Relaxed surfaces of MnAu3Sn4 (P-3m1)

Miller indices refer to the conventional cell with roughly a = 4.3 Å, c = 11.0 Å. A slab's termination, or an adsorbate's site, needn't be the most stable one. Unless it was free, the lattice is the bulk crystal's, which may come from another functional.

A (10-10) slab (6 Au, 2 Mn and 8 Sn atoms, net moment 7.1 μB), relaxed in RPBE:
16
Lattice="4.4155 0 0 0 11.2313 0 0 0 20.6532" pbc="T T F"
Sn 0 9.872 7.295
Sn 0 4.026 7.358
Au 2.208 8.435 8.343
Mn 2.208 11.147 8.356
Au 2.208 5.511 8.481
Au 2.208 2.623 8.567
Sn 0 7.025 9.472
Sn 0 1.19 9.612
Sn 2.208 10.042 11.041
Sn 2.208 4.207 11.181
Au 0 8.608 12.086
Au 0 5.721 12.172
Mn 0 0.085 12.297
Au 0 2.796 12.31
Sn 2.208 7.205 13.295
Sn 2.208 1.359 13.358

A (10-10) slab with H added as an adsorbate (12 Au, 1 H, 4 Mn and 16 Sn atoms, net moment 13.8 μB), relaxed in RPBE with the first 16 atoms held:
33
Lattice="8.831 0 0 0 11.2313 0 0 0 20.6532" pbc="T T F"
Sn 0 9.872 6.045
Sn 4.415 9.872 6.045
Sn 0 4.026 6.108
Sn 4.415 4.026 6.108
Au 2.208 8.435 7.093
Au 6.623 8.435 7.093
Mn 2.208 11.147 7.106
Mn 6.623 11.147 7.106
Au 2.208 5.511 7.231
Au 6.623 5.511 7.231
Au 2.208 2.623 7.317
Au 6.623 2.623 7.317
Sn 0 7.025 8.222
Sn 4.415 7.025 8.222
Sn 0 1.19 8.362
Sn 4.415 1.19 8.362
Sn 2.192 10.035 9.766
Sn 6.639 10.035 9.766
Sn 2.19 4.201 9.931
Sn 6.641 4.201 9.931
Au 4.415 8.595 10.825
Au 4.415 5.679 10.9
Mn 0 0.103 11.012
Mn 4.415 0.055 11.047
Au 4.415 2.766 11.028
Au 0 5.755 10.95
Au 0 8.594 11
Au 0 2.833 11.121
Sn 2.196 1.346 12.092
Sn 6.635 1.346 12.092
Sn 2.267 7.135 12.081
Sn 6.564 7.135 12.081
H 0 10.098 12.18

A (10-10) slab with CO added as an adsorbate (12 Au, 1 C, 4 Mn, 1 O and 16 Sn atoms, net moment 12.4 μB), relaxed in RPBE with the first 16 atoms held:
34
Lattice="8.831 0 0 0 11.2313 0 0 0 20.6532" pbc="T T F"
Sn 0 9.872 6.045
Sn 4.415 9.872 6.045
Sn 0 4.026 6.108
Sn 4.415 4.026 6.108
Au 2.208 8.435 7.093
Au 6.623 8.435 7.093
Mn 2.208 11.147 7.106
Mn 6.623 11.147 7.106
Au 2.208 5.511 7.231
Au 6.623 5.511 7.231
Au 2.208 2.623 7.317
Au 6.623 2.623 7.317
Sn 0 7.025 8.222
Sn 4.415 7.025 8.222
Sn 0 1.19 8.362
Sn 4.415 1.19 8.362
Sn 2.144 10.122 9.798
Sn 6.69 10.122 9.798
Sn 2.198 4.256 9.908
Sn 6.636 4.257 9.908
Au 0.001 8.587 10.79
Au 4.417 8.662 10.804
Au 4.417 2.798 10.947
Au 4.418 5.739 10.894
Mn 4.417 0.098 11.017
Au 0.001 2.807 11.004
Au 0.002 5.727 10.963
Mn 0.001 0.08 11.232
Sn 2.244 7.203 12.027
Sn 6.591 7.204 12.028
Sn 2.185 1.374 12.067
Sn 6.648 1.372 12.067
C 0.002 10.658 12.946
O 0.003 10.259 14.051

A (10-10) slab (12 Au, 4 Mn and 16 Sn atoms, net moment 14.1 μB), relaxed in RPBE with the first 16 atoms held:
32
Lattice="8.831 0 0 0 11.2313 0 0 0 20.6532" pbc="T T F"
Sn 0 9.872 6.045
Sn 4.415 9.872 6.045
Sn 0 4.026 6.108
Sn 4.415 4.026 6.108
Au 2.208 8.435 7.093
Au 6.623 8.435 7.093
Mn 2.208 11.147 7.106
Mn 6.623 11.147 7.106
Au 2.208 5.511 7.231
Au 6.623 5.511 7.231
Au 2.208 2.623 7.317
Au 6.623 2.623 7.317
Sn 0 7.025 8.222
Sn 4.415 7.025 8.222
Sn 0 1.19 8.362
Sn 4.415 1.19 8.362
Sn 2.207 10.046 9.802
Sn 6.624 10.046 9.802
Sn 2.208 4.204 9.941
Sn 6.624 4.204 9.941
Au 0 8.598 10.844
Au 4.416 8.6 10.845
Au 0 5.717 10.942
Au 4.416 5.719 10.94
Mn 0 0.077 11.059
Mn 4.416 0.079 11.055
Au 0 2.791 11.068
Au 4.416 2.793 11.071
Sn 2.208 1.362 12.133
Sn 6.623 1.362 12.133
Sn 2.208 7.207 12.078
Sn 6.623 7.207 12.078
